Relaxed structures from a DFT study of the reaction In (adatom) + Si (top layer) → In (top layer) + Si (adatom) (incorporation of an adatom) on clean Si(001)-2×1, strained by −3.0% in its plane

They can include metastable forms and reference structures, such as a clean host or a free molecule. Learned potentials proposed many of the starting structures, and made any amorphous part.

A slab (H32InSi112, net moment 1 μB), relaxed in r2SCAN+rVV10 with the first 64 atoms held:
145
Lattice="14.9135 0 0 0 14.9135 0 0 0 25" pbc="T T F"
H 1.864 0.753 6
H 5.593 0.753 6
H 9.321 0.753 6
H 13.049 0.753 6
H 1.864 2.975 6
H 5.593 2.975 6
H 9.321 2.975 6
H 13.049 2.975 6
H 1.864 4.482 6
H 5.593 4.482 6
H 9.321 4.482 6
H 13.049 4.482 6
H 1.864 6.704 6
H 5.593 6.704 6
H 9.321 6.704 6
H 13.049 6.704 6
H 1.864 8.21 6
H 5.593 8.21 6
H 9.321 8.21 6
H 13.049 8.21 6
H 1.864 10.432 6
H 5.593 10.432 6
H 9.321 10.432 6
H 13.049 10.432 6
H 1.864 11.938 6
H 5.593 11.938 6
H 9.321 11.938 6
H 13.049 11.938 6
H 1.864 14.16 6
H 5.593 14.16 6
H 9.321 14.16 6
H 13.049 14.16 6
Si 1.864 1.864 6.993
Si 5.593 1.864 6.993
Si 9.321 1.864 6.993
Si 13.049 1.864 6.993
Si 1.864 5.593 6.993
Si 5.593 5.593 6.993
Si 9.321 5.593 6.993
Si 13.049 5.593 6.993
Si 1.864 9.321 6.993
Si 5.593 9.321 6.993
Si 9.321 9.321 6.993
Si 13.049 9.321 6.993
Si 1.864 13.049 6.993
Si 5.593 13.049 6.993
Si 9.321 13.049 6.993
Si 13.049 13.049 6.993
Si 0 1.864 8.38
Si 3.728 1.864 8.38
Si 7.457 1.864 8.38
Si 11.185 1.864 8.38
Si 0 5.593 8.38
Si 3.728 5.593 8.38
Si 7.457 5.593 8.38
Si 11.185 5.593 8.38
Si 0 9.321 8.38
Si 3.728 9.321 8.38
Si 7.457 9.321 8.38
Si 11.185 9.321 8.38
Si 0 13.049 8.38
Si 3.728 13.049 8.38
Si 7.457 13.049 8.38
Si 11.185 13.049 8.38
Si 3.753 3.737 9.743
Si 3.726 14.904 9.748
Si 7.434 3.734 9.764
Si 11.214 3.734 9.779
Si 14.887 3.734 9.756
Si 7.445 7.441 9.803
Si 11.206 7.446 9.788
Si 3.773 7.456 9.775
Si 14.871 7.461 9.759
Si 3.79 11.194 9.765
Si 7.458 11.186 9.781
Si 11.226 11.191 9.785
Si 14.893 11.187 9.763
Si 7.393 14.91 9.759
Si 11.202 14.907 9.765
Si 14.863 14.909 9.755
Si 1.84 0.001 11.067
Si 1.87 3.73 11.061
Si 9.316 3.734 11.107
Si 1.856 7.465 11.06
Si 9.342 11.146 11.132
Si 1.887 11.184 11.058
Si 9.288 14.845 11.06
Si 5.578 3.769 11.182
Si 13.068 3.758 11.22
Si 9.336 7.382 11.163
Si 13.051 7.489 11.233
Si 5.623 11.212 11.234
Si 13.078 11.194 11.237
Si 5.543 14.886 11.2
Si 13.04 14.899 11.218
Si 5.598 7.464 11.261
Si 9.355 1.811 12.373
Si 1.884 1.869 12.426
Si 1.85 5.597 12.417
Si 1.87 9.326 12.429
Si 1.865 13.047 12.422
Si 5.5 1.876 12.525
Si 9.385 9.267 12.49
Si 9.315 13.037 12.507
Si 13.14 1.873 12.59
Si 9.284 5.5 12.625
Si 13.062 5.62 12.65
Si 5.57 5.584 12.677
Si 13.041 9.348 12.676
Si 5.581 9.357 12.655
Si 5.597 13.07 12.694
Si 13.058 13.055 12.671
Si 7.464 1.841 13.724
Si 11.183 1.863 13.821
Si 7.529 9.413 13.929
Si 0.112 1.757 13.969
Si 3.667 1.997 13.976
Si 3.619 5.482 13.959
Si 0.082 5.735 13.972
Si 0.083 9.219 13.965
Si 11.135 9.329 14.034
Si 3.648 9.461 13.978
Si 3.637 12.939 13.971
Si 11.119 12.991 13.991
Si 0.094 13.178 13.975
Si 7.424 5.515 14.103
Si 11.229 5.868 14.096
Si 7.506 13.204 14.084
Si 2.756 0.018 14.711
Si 0.991 3.752 14.705
Si 10.381 3.84 14.668
Si 2.743 7.475 14.709
Si 0.991 11.194 14.721
Si 8.555 11.28 14.739
Si 10.604 0.042 15.128
Si 8.108 3.591 15.208
Si 8.25 0.166 15.255
In 8.613 7.488 15.257
Si 0.551 0.013 15.509
Si 3.199 3.741 15.505
Si 0.537 7.479 15.504
Si 3.197 11.201 15.518
Si 10.754 11.187 15.467
Si 11.173 7.6 15.657
Si 6.832 1.825 16.063

A slab (H32InSi112, net moment 1 μB), relaxed in r2SCAN+rVV10 with the first 64 atoms held:
145
Lattice="14.9135 0 0 0 14.9135 0 0 0 25" pbc="T T F"
H 1.864 0.753 6
H 5.593 0.753 6
H 9.321 0.753 6
H 13.049 0.753 6
H 1.864 2.975 6
H 5.593 2.975 6
H 9.321 2.975 6
H 13.049 2.975 6
H 1.864 4.482 6
H 5.593 4.482 6
H 9.321 4.482 6
H 13.049 4.482 6
H 1.864 6.704 6
H 5.593 6.704 6
H 9.321 6.704 6
H 13.049 6.704 6
H 1.864 8.21 6
H 5.593 8.21 6
H 9.321 8.21 6
H 13.049 8.21 6
H 1.864 10.432 6
H 5.593 10.432 6
H 9.321 10.432 6
H 13.049 10.432 6
H 1.864 11.938 6
H 5.593 11.938 6
H 9.321 11.938 6
H 13.049 11.938 6
H 1.864 14.16 6
H 5.593 14.16 6
H 9.321 14.16 6
H 13.049 14.16 6
Si 1.864 1.864 6.993
Si 5.593 1.864 6.993
Si 9.321 1.864 6.993
Si 13.049 1.864 6.993
Si 1.864 5.593 6.993
Si 5.593 5.593 6.993
Si 9.321 5.593 6.993
Si 13.049 5.593 6.993
Si 1.864 9.321 6.993
Si 5.593 9.321 6.993
Si 9.321 9.321 6.993
Si 13.049 9.321 6.993
Si 1.864 13.049 6.993
Si 5.593 13.049 6.993
Si 9.321 13.049 6.993
Si 13.049 13.049 6.993
Si 0 1.864 8.38
Si 3.728 1.864 8.38
Si 7.457 1.864 8.38
Si 11.185 1.864 8.38
Si 0 5.593 8.38
Si 3.728 5.593 8.38
Si 7.457 5.593 8.38
Si 11.185 5.593 8.38
Si 0 9.321 8.38
Si 3.728 9.321 8.38
Si 7.457 9.321 8.38
Si 11.185 9.321 8.38
Si 0 13.049 8.38
Si 3.728 13.049 8.38
Si 7.457 13.049 8.38
Si 11.185 13.049 8.38
Si 3.727 3.737 9.745
Si 3.761 14.905 9.743
Si 14.902 -0.001 9.755
Si 7.416 3.733 9.775
Si 11.197 3.733 9.769
Si 14.859 3.731 9.76
Si 7.456 7.448 9.789
Si 11.224 7.447 9.792
Si 3.794 7.455 9.768
Si 14.898 7.457 9.755
Si 3.762 11.195 9.771
Si 7.418 11.185 9.789
Si 11.188 11.191 9.78
Si 14.861 11.189 9.762
Si 7.44 14.907 9.765
Si 11.241 14.908 9.771
Si 1.883 0.003 11.066
Si 1.84 3.728 11.065
Si 9.311 3.721 11.104
Si 1.886 7.461 11.055
Si 1.849 11.19 11.059
Si 9.303 11.168 11.135
Si 9.341 14.856 11.08
Si 13.092 0 11.221
Si 13.03 3.735 11.22
Si 5.544 3.77 11.189
Si 9.341 7.394 11.151
Si 5.622 7.463 11.247
Si 13.087 7.462 11.226
Si 13.029 11.199 11.223
Si 5.584 14.895 11.186
Si 5.58 11.222 11.259
Si 9.384 1.82 12.406
Si 1.885 1.867 12.431
Si 1.85 5.599 12.417
Si 1.863 9.324 12.417
Si 1.866 13.052 12.427
Si 5.511 1.874 12.526
Si 9.335 9.285 12.489
Si 9.292 13.027 12.532
Si 13.097 1.869 12.628
Si 9.28 5.515 12.584
Si 13.062 5.595 12.647
Si 13.068 9.336 12.636
Si 5.562 5.591 12.673
Si 5.561 9.343 12.654
Si 5.598 13.1 12.705
Si 13.066 13.061 12.654
Si 7.475 1.841 13.725
Si 11.163 1.739 13.918
Si 7.495 9.455 13.93
Si 3.675 1.762 13.977
Si 0.103 1.977 13.964
Si 0.083 5.471 13.97
Si 3.618 5.733 13.966
Si 3.628 9.216 13.971
Si 11.175 9.17 13.993
Si 0.086 9.438 13.959
Si 0.089 12.932 13.972
Si 3.636 13.195 13.984
Si 11.151 13.24 13.988
Si 7.432 5.489 14.067
Si 11.194 5.799 14.053
Si 7.518 13.259 14.076
Si 2.748 3.738 14.705
Si 10.381 3.76 14.663
Si 0.979 7.456 14.714
Si 2.737 11.206 14.713
Si 10.377 11.21 14.689
Si 1.001 14.91 14.713
Si 8.368 0.188 15.243
Si 8.104 3.588 15.222
In 8.548 7.488 15.224
Si 8.112 11.29 15.152
Si 3.207 0.027 15.517
Si 10.753 0.066 15.533
Si 0.543 3.722 15.502
Si 3.183 7.472 15.514
Si 0.532 11.181 15.5
Si 11.121 7.505 15.674
Si 6.866 1.777 16.048

A slab (H32InSi112, net moment 1 μB), relaxed in r2SCAN+rVV10 with the first 64 atoms held:
145
Lattice="14.9135 0 0 0 14.9135 0 0 0 25" pbc="T T F"
H 1.864 0.753 6
H 5.593 0.753 6
H 9.321 0.753 6
H 13.049 0.753 6
H 1.864 2.975 6
H 5.593 2.975 6
H 9.321 2.975 6
H 13.049 2.975 6
H 1.864 4.482 6
H 5.593 4.482 6
H 9.321 4.482 6
H 13.049 4.482 6
H 1.864 6.704 6
H 5.593 6.704 6
H 9.321 6.704 6
H 13.049 6.704 6
H 1.864 8.21 6
H 5.593 8.21 6
H 9.321 8.21 6
H 13.049 8.21 6
H 1.864 10.432 6
H 5.593 10.432 6
H 9.321 10.432 6
H 13.049 10.432 6
H 1.864 11.938 6
H 5.593 11.938 6
H 9.321 11.938 6
H 13.049 11.938 6
H 1.864 14.16 6
H 5.593 14.16 6
H 9.321 14.16 6
H 13.049 14.16 6
Si 1.864 1.864 6.993
Si 5.593 1.864 6.993
Si 9.321 1.864 6.993
Si 13.049 1.864 6.993
Si 1.864 5.593 6.993
Si 5.593 5.593 6.993
Si 9.321 5.593 6.993
Si 13.049 5.593 6.993
Si 1.864 9.321 6.993
Si 5.593 9.321 6.993
Si 9.321 9.321 6.993
Si 13.049 9.321 6.993
Si 1.864 13.049 6.993
Si 5.593 13.049 6.993
Si 9.321 13.049 6.993
Si 13.049 13.049 6.993
Si 0 1.864 8.38
Si 3.728 1.864 8.38
Si 7.457 1.864 8.38
Si 11.185 1.864 8.38
Si 0 5.593 8.38
Si 3.728 5.593 8.38
Si 7.457 5.593 8.38
Si 11.185 5.593 8.38
Si 0 9.321 8.38
Si 3.728 9.321 8.38
Si 7.457 9.321 8.38
Si 11.185 9.321 8.38
Si 0 13.049 8.38
Si 3.728 13.049 8.38
Si 7.457 13.049 8.38
Si 11.185 13.049 8.38
Si 3.762 0.009 9.743
Si 3.727 11.177 9.745
Si 7.44 0.007 9.765
Si 11.241 0.005 9.771
Si 14.902 0.001 9.755
Si 3.763 3.719 9.771
Si 7.419 3.729 9.79
Si 11.188 3.722 9.78
Si 14.861 3.725 9.761
Si 3.793 7.459 9.768
Si 7.455 7.466 9.789
Si 11.223 7.466 9.791
Si 14.898 7.457 9.755
Si 7.416 11.18 9.775
Si 11.197 11.181 9.77
Si 14.859 11.183 9.759
Si 9.342 0.058 11.079
Si 1.85 3.723 11.058
Si 9.304 3.746 11.137
Si 1.886 7.454 11.055
Si 1.839 11.185 11.065
Si 9.311 11.191 11.106
Si 1.883 14.911 11.065
Si 5.584 0.019 11.186
Si 13.029 3.714 11.224
Si 5.622 7.451 11.247
Si 9.34 7.52 11.15
Si 13.087 7.452 11.225
Si 5.544 11.144 11.189
Si 13.03 11.178 11.22
Si 13.093 14.912 11.22
Si 5.581 3.692 11.26
Si 1.867 1.862 12.426
Si 1.862 5.59 12.415
Si 1.85 9.315 12.419
Si 1.884 13.048 12.429
Si 9.383 13.094 12.405
Si 9.293 1.887 12.534
Si 9.328 5.63 12.49
Si 5.511 13.04 12.527
Si 13.068 5.579 12.636
Si 13.061 9.318 12.646
Si 9.279 9.398 12.585
Si 13.097 13.044 12.629
Si 5.597 1.813 12.705
Si 13.067 1.851 12.653
Si 5.559 5.572 12.655
Si 5.563 9.323 12.674
Si 7.475 13.072 13.727
Si 7.49 5.473 13.936
Si 11.162 13.174 13.918
Si 3.636 1.72 13.984
Si 11.153 1.667 13.988
Si 0.089 1.979 13.971
Si 0.086 5.474 13.957
Si 3.626 5.699 13.97
Si 11.172 5.745 13.99
Si 3.619 9.183 13.967
Si 0.081 9.44 13.971
Si 0.103 12.934 13.964
Si 3.673 13.153 13.976
Si 7.518 1.649 14.075
Si 11.195 9.112 14.052
Si 7.432 9.425 14.07
Si 1.002 0 14.713
Si 2.735 3.709 14.712
Si 10.387 3.701 14.685
Si 0.978 7.455 14.713
Si 2.748 11.178 14.706
Si 10.382 11.152 14.662
Si 8.122 3.623 15.126
In 8.55 7.43 15.231
Si 8.106 11.326 15.226
Si 8.374 14.725 15.246
Si 0.53 3.73 15.499
Si 3.183 7.443 15.514
Si 0.543 11.189 15.503
Si 10.757 14.845 15.537
Si 3.208 14.888 15.518
Si 11.123 7.406 15.675
Si 6.868 13.139 16.049

A slab (H32InSi112, net moment 1 μB), relaxed in r2SCAN+rVV10 with the first 64 atoms held:
145
Lattice="14.9135 0 0 0 14.9135 0 0 0 25" pbc="T T F"
H 1.864 0.753 6
H 5.593 0.753 6
H 9.321 0.753 6
H 13.049 0.753 6
H 1.864 2.975 6
H 5.593 2.975 6
H 9.321 2.975 6
H 13.049 2.975 6
H 1.864 4.482 6
H 5.593 4.482 6
H 9.321 4.482 6
H 13.049 4.482 6
H 1.864 6.704 6
H 5.593 6.704 6
H 9.321 6.704 6
H 13.049 6.704 6
H 1.864 8.21 6
H 5.593 8.21 6
H 9.321 8.21 6
H 13.049 8.21 6
H 1.864 10.432 6
H 5.593 10.432 6
H 9.321 10.432 6
H 13.049 10.432 6
H 1.864 11.938 6
H 5.593 11.938 6
H 9.321 11.938 6
H 13.049 11.938 6
H 1.864 14.16 6
H 5.593 14.16 6
H 9.321 14.16 6
H 13.049 14.16 6
Si 1.864 1.864 6.993
Si 5.593 1.864 6.993
Si 9.321 1.864 6.993
Si 13.049 1.864 6.993
Si 1.864 5.593 6.993
Si 5.593 5.593 6.993
Si 9.321 5.593 6.993
Si 13.049 5.593 6.993
Si 1.864 9.321 6.993
Si 5.593 9.321 6.993
Si 9.321 9.321 6.993
Si 13.049 9.321 6.993
Si 1.864 13.049 6.993
Si 5.593 13.049 6.993
Si 9.321 13.049 6.993
Si 13.049 13.049 6.993
Si 0 1.864 8.38
Si 3.728 1.864 8.38
Si 7.457 1.864 8.38
Si 11.185 1.864 8.38
Si 0 5.593 8.38
Si 3.728 5.593 8.38
Si 7.457 5.593 8.38
Si 11.185 5.593 8.38
Si 0 9.321 8.38
Si 3.728 9.321 8.38
Si 7.457 9.321 8.38
Si 11.185 9.321 8.38
Si 0 13.049 8.38
Si 3.728 13.049 8.38
Si 7.457 13.049 8.38
Si 11.185 13.049 8.38
Si 11.182 11.195 9.745
Si 7.429 0.001 9.76
Si 11.242 0 9.771
Si 3.73 3.729 9.771
Si 7.41 3.732 9.778
Si 11.219 3.733 9.776
Si 14.863 3.729 9.775
Si 11.235 7.447 9.758
Si 3.796 7.456 9.771
Si 7.455 7.453 9.766
Si 14.909 7.458 9.764
Si 3.743 11.19 9.761
Si 7.411 11.182 9.776
Si 14.869 11.188 9.761
Si 3.768 14.907 9.782
Si 14.889 14.908 9.774
Si 9.33 0.002 11.056
Si 1.834 3.744 11.102
Si 9.317 3.745 11.083
Si 1.899 7.429 11.075
Si 9.352 7.447 11.081
Si 1.848 11.164 11.08
Si 9.311 11.162 11.09
Si 1.867 14.887 11.102
Si 5.615 0.009 11.239
Si 5.559 3.722 11.228
Si 5.641 7.44 11.232
Si 13.069 7.429 11.203
Si 5.564 11.191 11.224
Si 13.007 11.236 11.177
Si 13.072 0.016 11.255
Si 13.042 3.75 11.26
Si 1.844 1.855 12.44
Si 9.312 1.864 12.423
Si 1.949 9.297 12.435
Si 9.305 13.05 12.418
Si 1.836 5.604 12.49
Si 9.347 5.601 12.478
Si 9.364 9.296 12.472
Si 12.987 9.351 12.512
Si 1.825 13 12.481
Si 5.631 9.32 12.634
Si 5.574 1.868 12.677
Si 13.041 1.881 12.685
Si 5.575 5.575 12.666
Si 13.096 5.612 12.706
Si 5.597 13.055 12.661
Si 13.014 13.053 12.671
Si 0.025 9.343 13.739
Si 7.529 5.403 13.92
Si 7.556 9.5 13.919
Si 3.62 1.757 13.979
Si 11.078 1.778 13.976
Si 0.071 2.012 14.001
Si 7.532 1.983 13.964
Si 3.647 5.718 13.989
Si 11.168 5.766 14.027
Si 3.732 9.125 13.97
Si 11.195 9.188 14.005
Si 0.016 12.945 14.03
Si 7.54 12.94 13.971
Si 3.658 13.179 13.979
Si 11.067 13.177 13.973
Si 0.116 5.634 14.077
Si 8.455 0.01 14.719
Si 2.73 3.748 14.736
Si 10.202 3.789 14.714
Si 2.924 11.134 14.676
Si 10.218 11.159 14.707
Si 0.958 0.022 14.759
In 8.628 7.448 15.158
Si 0.889 7.585 15.198
Si 0.66 11.053 15.292
Si 3.172 0.004 15.508
Si 10.649 0.019 15.523
Si 8.002 3.725 15.517
Si 0.533 3.778 15.509
Si 8.014 11.188 15.511
Si 3.27 7.45 15.553
Si 11.19 7.489 15.662
Si 14.302 9.173 16.048

A slab (H32InSi112, net moment 1 μB), relaxed in r2SCAN+rVV10 with the first 64 atoms held:
145
Lattice="14.9135 0 0 0 14.9135 0 0 0 25" pbc="T T F"
H 1.864 0.753 6
H 5.593 0.753 6
H 9.321 0.753 6
H 13.049 0.753 6
H 1.864 2.975 6
H 5.593 2.975 6
H 9.321 2.975 6
H 13.049 2.975 6
H 1.864 4.482 6
H 5.593 4.482 6
H 9.321 4.482 6
H 13.049 4.482 6
H 1.864 6.704 6
H 5.593 6.704 6
H 9.321 6.704 6
H 13.049 6.704 6
H 1.864 8.21 6
H 5.593 8.21 6
H 9.321 8.21 6
H 13.049 8.21 6
H 1.864 10.432 6
H 5.593 10.432 6
H 9.321 10.432 6
H 13.049 10.432 6
H 1.864 11.938 6
H 5.593 11.938 6
H 9.321 11.938 6
H 13.049 11.938 6
H 1.864 14.16 6
H 5.593 14.16 6
H 9.321 14.16 6
H 13.049 14.16 6
Si 1.864 1.864 6.993
Si 5.593 1.864 6.993
Si 9.321 1.864 6.993
Si 13.049 1.864 6.993
Si 1.864 5.593 6.993
Si 5.593 5.593 6.993
Si 9.321 5.593 6.993
Si 13.049 5.593 6.993
Si 1.864 9.321 6.993
Si 5.593 9.321 6.993
Si 9.321 9.321 6.993
Si 13.049 9.321 6.993
Si 1.864 13.049 6.993
Si 5.593 13.049 6.993
Si 9.321 13.049 6.993
Si 13.049 13.049 6.993
Si 0 1.864 8.38
Si 3.728 1.864 8.38
Si 7.457 1.864 8.38
Si 11.185 1.864 8.38
Si 0 5.593 8.38
Si 3.728 5.593 8.38
Si 7.457 5.593 8.38
Si 11.185 5.593 8.38
Si 0 9.321 8.38
Si 3.728 9.321 8.38
Si 7.457 9.321 8.38
Si 11.185 9.321 8.38
Si 0 13.049 8.38
Si 3.728 13.049 8.38
Si 7.457 13.049 8.38
Si 11.185 13.049 8.38
Si 11.18 3.718 9.745
Si 3.769 0.006 9.782
Si 11.243 0 9.772
Si 14.889 0.005 9.774
Si 3.742 3.724 9.761
Si 7.41 3.732 9.776
Si 14.868 3.727 9.762
Si 3.795 7.458 9.771
Si 7.455 7.46 9.766
Si 11.235 7.466 9.758
Si 14.909 7.455 9.765
Si 3.731 11.185 9.772
Si 7.411 11.182 9.778
Si 11.221 11.181 9.776
Si 14.864 11.186 9.775
Si 7.43 14.912 9.76
Si 1.867 0.024 11.101
Si 1.847 3.75 11.08
Si 9.309 3.747 11.091
Si 1.899 7.482 11.076
Si 9.351 7.461 11.081
Si 1.835 11.169 11.102
Si 9.319 11.165 11.082
Si 9.331 14.908 11.057
Si 5.563 3.726 11.225
Si 13.006 3.679 11.178
Si 5.639 7.476 11.232
Si 13.068 7.487 11.204
Si 5.56 11.195 11.227
Si 5.617 14.907 11.238
Si 13.043 11.165 11.26
Si 13.073 14.9 11.256
Si 9.304 1.859 12.421
Si 1.948 5.613 12.439
Si 9.314 13.045 12.422
Si 1.847 13.058 12.442
Si 1.823 1.912 12.479
Si 9.361 5.613 12.474
Si 12.984 5.564 12.513
Si 1.836 9.308 12.488
Si 9.349 9.309 12.475
Si 5.627 5.598 12.635
Si 5.598 1.861 12.659
Si 13.015 1.863 12.672
Si 5.576 9.342 12.665
Si 13.096 9.304 12.706
Si 5.575 13.048 12.678
Si 13.042 13.033 12.686
Si 0.022 5.565 13.741
Si 7.552 5.419 13.92
Si 7.53 9.518 13.914
Si 3.657 1.742 13.972
Si 11.068 1.743 13.973
Si 0.017 1.966 14.032
Si 7.538 1.977 13.973
Si 11.194 5.734 14.008
Si 3.731 5.798 13.975
Si 3.647 9.202 13.986
Si 11.166 9.154 14.024
Si 0.073 12.897 14.001
Si 7.535 12.931 13.964
Si 11.08 13.141 13.976
Si 3.622 13.163 13.982
Si 0.116 9.276 14.077
Si 2.927 3.787 14.676
Si 10.216 3.762 14.705
Si 10.203 11.132 14.717
Si 2.731 11.173 14.737
Si 8.456 14.908 14.718
Si 0.96 14.889 14.757
Si 0.892 7.325 15.197
In 8.625 7.472 15.158
Si 0.665 3.857 15.298
Si 3.174 0.005 15.508
Si 8.015 3.731 15.511
Si 0.535 11.133 15.509
Si 8 11.19 15.52
Si 10.65 14.901 15.522
Si 3.271 7.473 15.555
Si 11.186 7.435 15.664
Si 14.308 5.737 16.051

A slab (H32InSi112, net moment 1 μB), relaxed in r2SCAN+rVV10 with the first 64 atoms held:
145
Lattice="14.9135 0 0 0 14.9135 0 0 0 25" pbc="T T F"
H 1.864 0.753 6
H 5.593 0.753 6
H 9.321 0.753 6
H 13.049 0.753 6
H 1.864 2.975 6
H 5.593 2.975 6
H 9.321 2.975 6
H 13.049 2.975 6
H 1.864 4.482 6
H 5.593 4.482 6
H 9.321 4.482 6
H 13.049 4.482 6
H 1.864 6.704 6
H 5.593 6.704 6
H 9.321 6.704 6
H 13.049 6.704 6
H 1.864 8.21 6
H 5.593 8.21 6
H 9.321 8.21 6
H 13.049 8.21 6
H 1.864 10.432 6
H 5.593 10.432 6
H 9.321 10.432 6
H 13.049 10.432 6
H 1.864 11.938 6
H 5.593 11.938 6
H 9.321 11.938 6
H 13.049 11.938 6
H 1.864 14.16 6
H 5.593 14.16 6
H 9.321 14.16 6
H 13.049 14.16 6
Si 1.864 1.864 6.993
Si 5.593 1.864 6.993
Si 9.321 1.864 6.993
Si 13.049 1.864 6.993
Si 1.864 5.593 6.993
Si 5.593 5.593 6.993
Si 9.321 5.593 6.993
Si 13.049 5.593 6.993
Si 1.864 9.321 6.993
Si 5.593 9.321 6.993
Si 9.321 9.321 6.993
Si 13.049 9.321 6.993
Si 1.864 13.049 6.993
Si 5.593 13.049 6.993
Si 9.321 13.049 6.993
Si 13.049 13.049 6.993
Si 0 1.864 8.38
Si 3.728 1.864 8.38
Si 7.457 1.864 8.38
Si 11.185 1.864 8.38
Si 0 5.593 8.38
Si 3.728 5.593 8.38
Si 7.457 5.593 8.38
Si 11.185 5.593 8.38
Si 0 9.321 8.38
Si 3.728 9.321 8.38
Si 7.457 9.321 8.38
Si 11.185 9.321 8.38
Si 0 13.049 8.38
Si 3.728 13.049 8.38
Si 7.457 13.049 8.38
Si 11.185 13.049 8.38
Si 3.778 0.002 9.78
Si 7.415 0.005 9.777
Si 14.902 0.002 9.779
Si 3.73 3.728 9.763
Si 7.418 3.724 9.764
Si 11.192 3.724 9.757
Si 14.851 3.725 9.766
Si 3.78 7.456 9.766
Si 7.466 7.468 9.751
Si 11.242 7.458 9.768
Si 14.897 7.46 9.763
Si 3.745 11.182 9.767
Si 7.408 11.18 9.782
Si 11.206 11.187 9.759
Si 14.873 11.181 9.778
Si 11.24 14.912 9.768
Si 1.89 0.018 11.103
Si 9.331 0.002 11.058
Si 1.828 3.706 11.079
Si 9.309 3.741 11.086
Si 1.881 7.436 11.076
Si 9.348 7.453 11.081
Si 1.858 11.162 11.101
Si 9.318 11.167 11.081
Si 5.573 3.693 11.196
Si 13.007 3.701 11.218
Si 5.643 7.496 11.19
Si 13.077 7.456 11.23
Si 5.558 11.201 11.242
Si 13.025 11.199 11.226
Si 13.07 14.908 11.244
Si 5.597 0.031 11.274
Si 9.306 1.862 12.431
Si 1.77 5.576 12.439
Si 1.869 13.042 12.442
Si 9.317 13.048 12.419
Si 1.884 1.879 12.488
Si 5.64 5.599 12.526
Si 9.305 5.603 12.47
Si 1.899 9.273 12.475
Si 9.346 9.306 12.467
Si 12.994 5.568 12.617
Si 13.036 9.338 12.639
Si 5.535 1.9 12.73
Si 13.037 1.853 12.671
Si 5.603 9.33 12.668
Si 13.047 13.045 12.681
Si 5.579 13.062 12.684
Si 3.688 5.612 13.747
Si 7.487 5.416 13.922
Si 7.545 9.522 13.927
Si 11.083 1.758 13.976
Si 0.065 1.977 13.979
Si 7.522 1.992 13.97
Si 14.888 5.383 13.961
Si 11.121 5.74 14.006
Si 3.695 9.217 14.034
Si 11.152 9.161 14.024
Si 0.06 9.437 13.955
Si 0.09 12.93 13.98
Si 7.543 12.951 13.96
Si 3.64 13.2 14.004
Si 11.086 13.153 13.973
Si 3.592 1.918 14.091
Si 0.979 0.007 14.735
Si 8.454 0.019 14.717
Si 10.173 3.754 14.707
Si 0.769 7.391 14.68
Si 10.197 11.152 14.712
Si 2.75 11.208 14.756
Si 2.804 3.866 15.209
In 8.58 7.448 15.156
Si 3.037 7.326 15.298
Si 10.648 -0.001 15.514
Si 3.175 0.051 15.511
Si 0.428 3.708 15.54
Si 7.969 3.735 15.518
Si 0.536 11.169 15.5
Si 7.998 11.211 15.52
Si 11.132 7.442 15.668
Si 4.297 5.458 16.059
